Relaxed surfaces of NaCoTiO4 (Pmmn)

Miller indices refer to the conventional cell with roughly a = 5.8 Å, b = 11.2 Å, c = 5.0 Å. A slab's termination, or an adsorbate's site, needn't be the most stable one. Unless it was free, the lattice is the bulk crystal's, which may come from another functional.

A (010) slab (8 Co, 8 Na, 32 O and 8 Ti atoms), relaxed in r2SCAN:
56
Lattice="5.8035 0 0 0 9.7582 0 0 0 26.0508" pbc="T T F"
Na 1.451 0.07 7.67
Na 4.353 4.959 7.664
O 4.353 8.161 9.147
O 0.021 0.807 9.211
O 2.881 0.807 9.211
O 1.451 3.302 9.164
O 4.353 3.329 9.167
O 2.915 5.683 9.214
O 5.791 5.683 9.214
O 1.451 8.22 9.185
Co 4.353 0.027 10.179
Ti 0.006 2.493 10.186
Ti 2.896 2.493 10.186
Co 1.451 4.92 10.215
Ti 2.911 7.369 10.188
Ti 5.795 7.369 10.188
Co 1.451 0.062 10.283
Co 4.353 4.925 10.258
O 4.353 1.657 11.189
O 0.006 4.15 11.249
O 2.896 4.15 11.249
O 1.451 6.574 11.216
O 4.353 6.562 11.244
O 2.916 9.03 11.245
O 5.789 9.03 11.245
O 1.451 1.719 11.259
Na 4.353 0.21 12.999
Na 1.451 3.354 13.028
Na 1.451 8.233 13.023
Na 4.353 5.089 13.051
O 1.451 1.695 14.835
O 4.353 1.683 14.807
O 2.916 4.15 14.806
O 5.789 4.15 14.806
O 1.451 6.598 14.792
O 0.006 9.029 14.802
O 2.896 9.029 14.802
O 4.353 6.536 14.861
Co 1.451 0.041 15.836
Co 4.353 0.046 15.793
Co 1.451 4.941 15.768
Ti 2.911 2.49 15.863
Ti 5.795 2.49 15.863
Co 4.353 4.906 15.872
Ti 0.006 7.372 15.865
Ti 2.896 7.372 15.865
O 2.915 0.804 16.837
O 5.791 0.804 16.837
O 0.021 5.686 16.84
O 2.881 5.686 16.84
O 1.451 3.341 16.866
O 4.353 3.282 16.904
O 1.451 8.181 16.887
O 4.353 8.208 16.884
Na 4.353 0.08 18.387
Na 1.451 4.949 18.381

A (010) slab (4 Co, 4 Na, 16 O and 4 Ti atoms), relaxed in r2SCAN with the first 10 atoms held:
28
Lattice="4.8791 0 0 0 5.8035 0 0 0 24.2896" pbc="T T F"
Ti 2.44 0 10.218
Co 4.864 1.451 10.248
Ti 2.44 2.902 10.218
Co 0.015 4.353 10.188
O 0.768 2.91 11.241
O 3.277 4.353 11.226
O 0.768 5.796 11.241
O 3.224 1.451 11.264
Na 1.533 1.451 13.025
Na 4.727 4.353 13.025
Na 0.149 1.451 7.543
Na 3.269 4.353 7.565
O 1.644 4.353 9.14
O 4.106 0.008 9.156
O 1.609 1.451 9.185
O 4.106 2.894 9.156
O 3.173 1.451 14.715
O 0.707 2.907 14.712
O 3.203 4.353 14.738
O 0.707 5.799 14.712
Co 4.806 1.451 15.687
Co 4.822 4.353 15.729
Ti 2.405 2.904 15.869
Ti 2.405 5.801 15.869
O 4.09 0.008 16.685
O 1.519 1.451 16.72
O 4.09 2.894 16.685
O 1.54 4.353 16.745

A (201) slab (20 Co, 20 Na, 80 O and 20 Ti atoms), relaxed in r2SCAN with the first 48 atoms held:
140
Lattice="11.2308 0 0 0 11.3536 0 0 0 28.2172" pbc="T T F"
Na 2.808 7.776 11.692
O 1.008 9.022 12.434
O 4.607 9.022 12.434
Na 8.423 8.963 12.398
O 1.023 0.563 12.476
O 4.592 0.563 12.476
O 1.046 3.391 12.461
O 4.569 3.391 12.461
O 1.023 6.248 12.462
O 4.592 6.248 12.462
O 6.639 1.891 13.247
O 10.207 1.891 13.247
Na 2.808 4.845 13.325
O 6.624 4.785 13.29
O 10.223 4.785 13.29
O 6.639 7.559 13.261
O 10.207 7.559 13.261
O 6.662 10.416 13.262
O 10.184 10.416 13.262
Na 8.423 6.031 14.031
Co 5.645 0.472 14.101
Co 11.201 0.472 14.101
Ti 0 3.324 14.109
Ti 5.615 3.324 14.109
Co 0.03 6.175 14.116
Co 5.586 6.175 14.116
Ti 0 9.001 14.109
Ti 5.615 9.001 14.109
Na 2.808 0.616 14.186
Na 8.423 1.803 14.892
O 1.008 1.862 14.928
O 4.607 1.862 14.928
O 1.023 4.757 14.97
O 4.592 4.757 14.97
O 1.046 7.585 14.955
O 4.569 7.585 14.955
O 1.023 10.442 14.956
O 4.592 10.442 14.956
O 6.639 6.084 15.741
O 10.207 6.084 15.741
O 6.639 0.399 15.755
O 10.207 0.399 15.755
O 6.662 3.256 15.756
O 10.184 3.256 15.756
Na 2.808 9.038 15.819
O 6.624 8.979 15.784
O 10.223 8.979 15.784
Na 8.423 10.225 16.525
Na 8.423 3.363 7.538
Na 8.423 9.149 7.979
O 6.609 2.098 8.243
O 10.238 2.098 8.243
O 6.552 7.778 8.226
O 10.294 7.778 8.226
O 6.564 10.495 8.309
O 10.283 10.495 8.309
O 6.716 4.813 8.43
O 10.13 4.813 8.43
Ti 6 0.633 9.129
Ti 10.846 0.633 9.129
Ti 5.953 6.348 9.124
Ti 10.893 6.348 9.124
Co 5.753 3.413 9.223
Co 11.094 3.413 9.223
Co 5.685 9.097 9.222
Co 11.161 9.097 9.222
O 0.968 2 9.937
O 4.647 2 9.937
O 0.945 4.844 9.927
O 4.671 4.844 9.927
O 0.959 10.57 9.939
O 4.656 10.57 9.939
O 0.928 7.664 9.976
O 4.687 7.664 9.976
Na 8.423 4.783 10.201
Na 2.808 3.49 10.276
Na 2.808 0.478 10.561
O 6.65 3.334 10.823
O 10.196 3.334 10.823
O 6.752 6.248 10.823
O 10.094 6.248 10.823
O 6.644 9.021 10.787
O 10.203 9.021 10.787
O 6.716 0.594 10.853
O 10.13 0.594 10.853
Co 0.011 1.961 11.622
Co 5.605 1.961 11.622
Ti 0.067 4.852 11.603
Ti 5.548 4.852 11.603
Co 5.674 7.628 11.609
Co 11.172 7.628 11.609
Ti 0.079 10.482 11.602
Ti 5.536 10.482 11.602
Na 8.423 1.804 11.696
Na 2.808 4.843 16.521
Ti 5.683 1.796 16.614
Ti 11.164 1.796 16.614
Co 5.626 4.687 16.595
Co 11.22 4.687 16.595
Ti 5.695 7.519 16.615
Ti 11.152 7.519 16.615
Co 0.059 10.373 16.608
Co 5.557 10.373 16.608
O 1.136 0.4 17.395
O 4.479 0.4 17.395
O 1.035 3.314 17.394
O 4.58 3.314 17.394
O 1.101 6.053 17.365
O 4.514 6.053 17.365
O 1.028 8.98 17.431
O 4.587 8.98 17.431
Na 8.423 6.17 17.656
Na 8.423 3.158 17.942
Na 2.808 1.865 18.016
O 6.543 10.337 18.241
O 10.303 10.337 18.241
O 6.56 1.803 18.29
O 10.286 1.803 18.29
O 6.583 4.647 18.281
O 10.263 4.647 18.281
O 6.575 7.431 18.278
O 10.271 7.431 18.278
Co 0.137 3.234 18.994
Co 5.478 3.234 18.994
Co 0.07 8.904 18.996
Co 5.546 8.904 18.996
Ti 0.338 0.299 19.093
Ti 5.278 0.299 19.093
Ti 0.385 6.014 19.088
Ti 5.231 6.014 19.088
O 1.101 1.835 19.788
O 4.515 1.835 19.788
O 0.948 7.506 19.908
O 4.667 7.506 19.908
O 0.993 4.55 19.974
O 4.622 4.55 19.974
O 0.937 10.223 19.991
O 4.679 10.223 19.991
Na 2.808 8.852 20.238
Na 2.808 3.284 20.679
